Relaxed structures from a DFT study of 1,3-diisopropyltriazene adsorbed on α-cristobalite SiO2(101) with 4.9 single silanols per nm²

They can include metastable forms and reference structures, such as a clean host or a free molecule. Learned potentials proposed many of the starting structures, and made any amorphous part.

A slab (C6H31N3O64Si32), relaxed in r2SCAN+rVV10 with the first 40 atoms held:
136
Lattice="12.8567 0 0 -2.0524 12.6918 0 0 0 32" pbc="T T F"
H 7.08 2.814 5
H 3.353 5.987 5
H -0.375 9.16 5
H 8.755 12.333 5
H 1.73 0.184 5.474
H 10.859 3.357 5.474
H 7.132 6.53 5.474
H 3.405 9.703 5.474
O 5.86 1.102 6.332
O 2.133 4.275 6.332
O 11.262 7.448 6.332
O 7.535 10.621 6.332
Si 6.589 2.542 6.355
Si 2.862 5.715 6.355
Si -0.866 8.888 6.355
Si 8.264 12.061 6.355
Si 2.254 0.294 6.843
O 9.267 0.518 6.773
Si 11.383 3.467 6.843
O 5.539 3.691 6.773
Si 7.656 6.64 6.843
O 1.812 6.864 6.773
Si 3.929 9.813 6.843
O 10.941 10.037 6.773
O 0 2.816 6.898
O 9.129 5.989 6.898
O 5.402 9.162 6.898
O 1.675 12.335 6.898
Si 5.232 0.017 7.345
O 2.383 1.84 7.29
Si 1.505 3.19 7.345
O 11.512 5.013 7.29
Si 10.634 6.363 7.345
O 7.785 8.186 7.29
Si 6.907 9.536 7.345
O 4.058 11.358 7.29
O 7.806 2.577 7.414
O 4.078 5.75 7.414
O 0.351 8.923 7.414
O 9.48 12.096 7.414
Si 1.647 8.064 7.849
Si 9.106 1.719 7.853
O 10.409 2.674 7.864
Si 5.377 4.892 7.854
O 6.682 5.844 7.864
O 2.952 9.017 7.865
Si 10.782 11.239 7.853
O -0.775 12.196 7.863
O 5.253 0.658 8.822
O 1.535 3.827 8.825
O 10.658 7.002 8.825
O 6.919 10.18 8.827
O 1.411 7.482 9.337
O 8.922 1.155 9.358
O 5.178 4.324 9.354
O 10.614 10.667 9.356
O 0.085 2.145 10.228
O 9.228 5.31 10.232
O 5.503 8.473 10.194
O 1.778 11.648 10.235
Si 4.593 0.385 10.262
Si 0.866 3.564 10.261
Si 10.002 6.734 10.269
Si 6.27 9.899 10.28
O 3.559 1.578 10.607
O -0.161 4.76 10.602
O 8.972 7.923 10.627
O 5.253 11.097 10.666
Si 9.394 1.351 10.895
Si 5.652 4.519 10.891
Si 1.933 7.658 10.858
Si 11.089 10.87 10.892
O 3.402 7.019 11.014
O 10.869 0.747 11.143
O 7.131 3.913 11.114
O -0.295 10.268 11.157
O 9.502 2.911 11.301
O 5.758 6.072 11.309
Si 4.928 7.463 11.336
O 2.063 9.216 11.261
O -1.664 12.433 11.284
O 5.756 0.413 11.382
Si 12.417 1.121 11.376
O 2.022 3.578 11.393
Si 8.672 4.294 11.373
O 11.168 6.755 11.391
O 7.452 9.917 11.387
Si 1.263 10.612 11.38
Si 3.341 2.71 11.746
O 8.353 0.551 11.838
O 4.615 3.701 11.832
Si -0.376 5.884 11.75
O 0.904 6.871 11.834
Si 8.776 9.066 11.758
O 10.034 10.081 11.827
Si 5.019 12.251 11.782
O 5.138 8.279 12.692
O -0.214 1.824 12.834
O 8.856 5.011 12.829
O 1.526 11.288 12.842
H 2.449 11.286 13.136
H 0.696 1.791 13.162
O 2.989 1.997 13.17
H 9.759 5.026 13.172
O -0.709 5.158 13.171
H 8.479 7.428 13.238
O 8.584 8.387 13.226
O 4.638 11.645 13.233
H 3.376 1.13 13.334
H -0.418 4.244 13.269
H 4.923 8.084 13.645
H 5.248 11.051 13.716
H 8.628 11.041 13.98
H 7.351 12.27 14.015
H 2.504 7.371 14.281
H 6.695 9.299 14.263
C 8.017 11.667 14.633
H 2.179 9.055 14.722
N 6.283 9.97 14.92
C 2.357 8.055 15.121
H 8.693 12.34 15.16
N 4.733 8.458 15.269
C 7.249 10.822 15.636
H 1.464 7.735 15.66
N 5.283 9.493 15.695
H 4.033 5.942 15.762
H 8.767 9.306 15.874
C 3.567 8.033 16.048
H 6.636 11.467 16.271
C 8.177 9.979 16.501
C 3.838 6.634 16.584
H 3.426 8.737 16.875
H 2.971 6.271 17.137
H 8.865 10.619 17.056
H 4.702 6.629 17.25
H 7.607 9.385 17.217

A slab (C6H31N3O64Si32), relaxed in r2SCAN+rVV10 with the first 40 atoms held:
136
Lattice="12.8567 0 0 -2.0524 12.6918 0 0 0 32" pbc="T T F"
H 7.08 2.814 5
H 3.353 5.987 5
H -0.375 9.16 5
H 8.755 12.333 5
H 1.73 0.184 5.474
H 10.859 3.357 5.474
H 7.132 6.53 5.474
H 3.405 9.703 5.474
O 5.86 1.102 6.332
O 2.133 4.275 6.332
O 11.262 7.448 6.332
O 7.535 10.621 6.332
Si 6.589 2.542 6.355
Si 2.862 5.715 6.355
Si -0.866 8.888 6.355
Si 8.264 12.061 6.355
Si 2.254 0.294 6.843
O 9.267 0.518 6.773
Si 11.383 3.467 6.843
O 5.539 3.691 6.773
Si 7.656 6.64 6.843
O 1.812 6.864 6.773
Si 3.929 9.813 6.843
O 10.941 10.037 6.773
O 0 2.816 6.898
O 9.129 5.989 6.898
O 5.402 9.162 6.898
O 1.675 12.335 6.898
Si 5.232 0.017 7.345
O 2.383 1.84 7.29
Si 1.505 3.19 7.345
O 11.512 5.013 7.29
Si 10.634 6.363 7.345
O 7.785 8.186 7.29
Si 6.907 9.536 7.345
O 4.058 11.358 7.29
O 7.806 2.577 7.414
O 4.078 5.75 7.414
O 0.351 8.923 7.414
O 9.48 12.096 7.414
Si 1.646 8.064 7.849
Si 9.106 1.719 7.854
O 10.408 2.674 7.864
Si 5.377 4.893 7.854
O 6.682 5.844 7.864
O 2.951 9.016 7.865
Si 10.782 11.238 7.852
O -0.775 12.196 7.863
O 5.253 0.655 8.824
O 1.535 3.826 8.826
O 10.657 7 8.826
O 6.924 10.182 8.825
O 1.406 7.48 9.335
O 8.921 1.155 9.359
O 5.18 4.33 9.358
O 10.613 10.665 9.354
O 0.083 2.145 10.229
O 9.229 5.308 10.236
O 5.493 8.476 10.178
O 1.773 11.651 10.241
Si 4.595 0.385 10.266
Si 0.864 3.564 10.262
Si 10.002 6.732 10.27
Si 6.266 9.898 10.274
O 3.566 1.583 10.61
O -0.162 4.761 10.602
O 8.97 7.921 10.625
O 5.25 11.097 10.652
Si 9.391 1.347 10.897
Si 5.651 4.528 10.896
Si 1.932 7.656 10.855
Si 11.086 10.867 10.891
O 3.401 7.016 11
O 10.868 0.747 11.145
O 7.128 3.919 11.123
O -0.299 10.264 11.155
O 9.494 2.907 11.306
O 5.758 6.082 11.317
Si 4.923 7.471 11.327
O 2.062 9.215 11.254
O -1.665 12.431 11.282
O 5.758 0.412 11.385
Si 12.416 1.119 11.376
O 2.02 3.577 11.395
Si 8.671 4.294 11.378
O 11.167 6.755 11.391
O 7.445 9.912 11.385
Si 1.259 10.608 11.38
Si 3.342 2.715 11.748
O 8.356 0.539 11.841
O 4.611 3.712 11.836
Si -0.375 5.885 11.75
O 0.905 6.869 11.834
Si 8.771 9.065 11.755
O 10.028 10.08 11.825
Si 5.019 12.242 11.777
O 5.102 8.308 12.675
O -0.214 1.82 12.835
O 8.86 5.012 12.833
O 1.519 11.278 12.845
H 2.439 11.258 13.149
H 0.697 1.788 13.162
O 2.994 2 13.172
H 9.765 5.026 13.174
O -0.71 5.157 13.17
H 8.489 7.42 13.234
O 8.573 8.381 13.221
O 4.641 11.618 13.222
H 3.378 1.131 13.332
H -0.414 4.245 13.27
H 5.09 8.035 13.632
H 5.238 10.995 13.68
H 7.727 11.936 13.754
H 2.892 6.997 14.343
H 6.869 9.363 14.297
H 8.893 10.709 14.293
C 8.223 11.502 14.626
H 2.425 8.606 14.914
N 6.367 9.98 14.944
H 8.829 12.282 15.087
C 2.726 7.607 15.235
N 5.051 8.267 15.294
H 5.846 12.646 15.379
H 4.661 5.66 15.633
C 7.204 10.987 15.629
N 5.462 9.36 15.733
H 1.905 7.162 15.798
C 3.986 7.659 16.096
C 6.338 12.103 16.188
C 4.44 6.268 16.513
H 7.731 10.491 16.454
H 9.016 0.112 16.742
H 5.576 11.713 16.86
H 3.813 8.286 16.978
H 3.652 5.771 17.081
H 5.336 6.316 17.132

A slab (C6H31N3O64Si32), relaxed in r2SCAN+rVV10 with the first 40 atoms held:
136
Lattice="12.8567 0 0 -2.0524 12.6918 0 0 0 32" pbc="T T F"
H 7.08 2.814 5
H 3.353 5.987 5
H -0.375 9.16 5
H 8.755 12.333 5
H 1.73 0.184 5.474
H 10.859 3.357 5.474
H 7.132 6.53 5.474
H 3.405 9.703 5.474
O 5.86 1.102 6.332
O 2.133 4.275 6.332
O 11.262 7.448 6.332
O 7.535 10.621 6.332
Si 6.589 2.542 6.355
Si 2.862 5.715 6.355
Si -0.866 8.888 6.355
Si 8.264 12.061 6.355
Si 2.254 0.294 6.843
O 9.267 0.518 6.773
Si 11.383 3.467 6.843
O 5.539 3.691 6.773
Si 7.656 6.64 6.843
O 1.812 6.864 6.773
Si 3.929 9.813 6.843
O 10.941 10.037 6.773
O 0 2.816 6.898
O 9.129 5.989 6.898
O 5.402 9.162 6.898
O 1.675 12.335 6.898
Si 5.232 0.017 7.345
O 2.383 1.84 7.29
Si 1.505 3.19 7.345
O 11.512 5.013 7.29
Si 10.634 6.363 7.345
O 7.785 8.186 7.29
Si 6.907 9.536 7.345
O 4.058 11.358 7.29
O 7.806 2.577 7.414
O 4.078 5.75 7.414
O 0.351 8.923 7.414
O 9.48 12.096 7.414
Si 1.647 8.064 7.849
Si 9.106 1.719 7.853
O 10.408 2.674 7.864
Si 5.377 4.892 7.853
O 6.681 5.844 7.864
O 2.952 9.017 7.865
Si 10.782 11.239 7.853
O -0.775 12.196 7.863
O 5.252 0.657 8.822
O 1.535 3.827 8.825
O 10.656 7.001 8.826
O 6.919 10.182 8.826
O 1.415 7.481 9.337
O 8.922 1.155 9.357
O 5.178 4.318 9.351
O 10.615 10.666 9.355
O 0.08 2.149 10.227
O 9.222 5.313 10.234
O 5.496 8.477 10.19
O 1.773 11.652 10.237
Si 4.591 0.388 10.263
Si 0.863 3.567 10.261
Si 9.999 6.736 10.27
Si 6.267 9.902 10.279
O 3.559 1.583 10.607
O -0.162 4.765 10.6
O 8.972 7.928 10.626
O 5.251 11.1 10.662
Si 9.393 1.351 10.895
Si 5.651 4.518 10.888
Si 1.932 7.66 10.859
Si 11.088 10.873 10.892
O 3.4 7.021 11.023
O 10.867 0.747 11.145
O 7.128 3.91 11.116
O -0.298 10.269 11.161
O 9.501 2.913 11.299
O 5.76 6.074 11.295
Si 4.929 7.464 11.331
O 2.062 9.219 11.258
O -1.663 12.437 11.28
O 5.754 0.416 11.382
Si 12.415 1.123 11.375
O 2.018 3.579 11.394
Si 8.669 4.294 11.373
O 11.164 6.754 11.392
O 7.448 9.916 11.387
Si 1.26 10.613 11.381
Si 3.339 2.714 11.745
Si -0.378 5.886 11.75
O 8.351 0.552 11.838
O 4.611 3.708 11.831
O 0.9 6.875 11.834
Si 8.774 9.07 11.758
O 10.029 10.089 11.827
Si 5.017 12.252 11.78
O 5.152 8.274 12.69
O -0.215 1.825 12.834
O 8.851 5.009 12.831
O 1.524 11.286 12.844
H 2.449 11.286 13.138
H 0.695 1.791 13.162
O 2.99 2.001 13.17
H 9.755 5.026 13.174
O -0.707 5.158 13.17
H 8.473 7.433 13.237
O 8.587 8.39 13.226
O 4.636 11.642 13.23
H 3.38 1.136 13.335
H -0.416 4.244 13.267
H 4.925 8.073 13.639
H 5.241 11.04 13.708
H 8.639 10.998 14.02
H 7.36 12.226 13.991
H 2.521 7.3 14.263
H 6.687 9.285 14.269
C 8.01 11.639 14.64
H 2.166 8.984 14.681
N 6.266 9.955 14.921
C 2.355 7.991 15.094
H 8.67 12.327 15.169
N 4.723 8.434 15.262
H 1.462 7.664 15.627
C 7.219 10.815 15.642
N 5.262 9.473 15.69
H 4.06 5.913 15.776
H 8.728 9.302 15.935
C 3.556 7.999 16.034
H 6.596 11.474 16.254
C 8.127 9.985 16.54
C 3.844 6.611 16.589
H 3.395 8.71 16.851
H 2.977 6.239 17.137
H 8.805 10.632 17.099
H 4.701 6.628 17.264
H 7.541 9.402 17.252

A slab (C6H31N3O64Si32), relaxed in r2SCAN+rVV10 with the first 40 atoms held:
136
Lattice="12.8567 0 0 -2.0524 12.6918 0 0 0 32" pbc="T T F"
H 7.08 2.814 5
H 3.353 5.987 5
H -0.375 9.16 5
H 8.755 12.333 5
H 1.73 0.184 5.474
H 10.859 3.357 5.474
H 7.132 6.53 5.474
H 3.405 9.703 5.474
O 5.86 1.102 6.332
O 2.133 4.275 6.332
O 11.262 7.448 6.332
O 7.535 10.621 6.332
Si 6.589 2.542 6.355
Si 2.862 5.715 6.355
Si -0.866 8.888 6.355
Si 8.264 12.061 6.355
Si 2.254 0.294 6.843
O 9.267 0.518 6.773
Si 11.383 3.467 6.843
O 5.539 3.691 6.773
Si 7.656 6.64 6.843
O 1.812 6.864 6.773
Si 3.929 9.813 6.843
O 10.941 10.037 6.773
O 0 2.816 6.898
O 9.129 5.989 6.898
O 5.402 9.162 6.898
O 1.675 12.335 6.898
Si 5.232 0.017 7.345
O 2.383 1.84 7.29
Si 1.505 3.19 7.345
O 11.512 5.013 7.29
Si 10.634 6.363 7.345
O 7.785 8.186 7.29
Si 6.907 9.536 7.345
O 4.058 11.358 7.29
O 7.806 2.577 7.414
O 4.078 5.75 7.414
O 0.351 8.923 7.414
O 9.48 12.096 7.414
Si 10.774 11.237 7.849
Si 9.106 1.719 7.852
O 10.408 2.676 7.864
Si 5.377 4.891 7.857
O 6.681 5.846 7.864
Si 1.65 8.067 7.857
O 2.956 9.017 7.864
O -0.775 12.187 7.865
O 5.283 0.652 8.825
O 1.528 3.82 8.831
O 10.663 6.999 8.826
O 6.928 10.169 8.827
O 10.516 10.663 9.335
O 8.925 1.149 9.352
O 5.183 4.332 9.364
O 1.454 7.526 9.369
O 0.084 2.138 10.242
O 9.2 5.323 10.223
O 5.499 8.48 10.246
O 1.754 11.656 10.176
Si 4.601 0.373 10.257
Si 0.871 3.554 10.276
Si 9.987 6.739 10.26
Si 6.271 9.906 10.27
O 3.58 1.583 10.578
O -0.144 4.762 10.625
O 8.964 7.939 10.6
O 5.241 11.101 10.616
Si 9.393 1.356 10.889
Si 5.643 4.516 10.908
Si 1.911 7.731 10.911
Si 11.044 10.838 10.854
O -0.34 10.203 10.974
O 10.863 0.746 11.146
O 7.126 3.927 11.145
O 3.386 7.125 11.149
O 9.504 2.92 11.278
O 5.734 6.075 11.325
Si 1.169 10.671 11.333
O -1.682 12.397 11.26
O 5.749 0.378 11.399
Si 12.417 1.096 11.378
O 2.031 3.555 11.404
Si 8.674 4.3 11.373
O 11.141 6.745 11.395
Si 4.936 7.475 11.394
O 2.009 9.282 11.35
O 7.435 9.933 11.392
Si 3.35 2.678 11.748
O 8.332 0.576 11.824
O 4.61 3.692 11.844
Si -0.387 5.896 11.756
O 0.87 6.909 11.843
Si 8.747 9.059 11.751
O 10.027 10.045 11.836
Si 5.037 12.236 11.755
O 1.292 11.491 12.712
O -0.2 1.774 12.843
O 8.903 5.007 12.828
O 5.14 8.198 12.845
O 3.034 1.906 13.147
H 3.262 0.963 13.178
H 0.707 1.726 13.174
H 9.808 4.964 13.166
O -0.728 5.186 13.185
H 6.045 8.199 13.187
O 8.407 8.328 13.167
H 4.797 10.571 13.225
O 4.857 11.534 13.213
H -0.365 4.306 13.334
H 8.708 7.419 13.273
H 1.49 10.965 13.573
H -0.123 8.932 13.718
H 2.101 7.833 14.355
H 3.193 12.13 14.431
H 6.519 1.532 14.69
C -0.318 9.134 14.775
H -0.909 10.048 14.847
N 1.748 10.383 15.01
H 4.97 2.194 15.236
H -0.911 8.305 15.166
C 1.836 7.992 15.403
N 2.807 12.239 15.37
C 0.991 9.252 15.549
C 5.891 1.712 15.567
H 1.278 7.12 15.747
N 2.152 11.207 15.87
H 5.488 12.211 15.926
H 2.757 8.071 15.981
H 6.431 2.393 16.224
C 5.603 0.404 16.288
H 0.789 9.446 16.608
C 4.826 12.414 16.771
H 4.938 0.585 17.137
H 4.592 11.471 17.267
H 7.409 0.363 17.478

The free adsorbate (C6H15N3), relaxed in r2SCAN+rVV10:
24
C6H15N3
C -1.706 -2.578 0.878
C -1.987 -1.176 0.358
C -3.209 -1.151 -0.553
N -0.825 -0.735 -0.418
N -0.329 0.319 0.025
N 0.684 0.8 -0.714
C 1.639 1.655 -0.02
C 2.442 2.425 -1.055
C 2.537 0.86 0.924
H -1.506 -3.256 0.046
H -2.565 -2.957 1.434
H -0.837 -2.582 1.538
H -2.139 -0.488 1.199
H -3.405 -0.14 -0.912
H -3.046 -1.796 -1.419
H -4.091 -1.506 -0.017
H 1.063 0.131 -1.385
H 1.032 2.351 0.566
H 1.788 3.013 -1.699
H 3.149 3.095 -0.567
H 3.017 1.74 -1.684
H 3.215 1.522 1.466
H 1.937 0.309 1.648
H 3.141 0.143 0.361
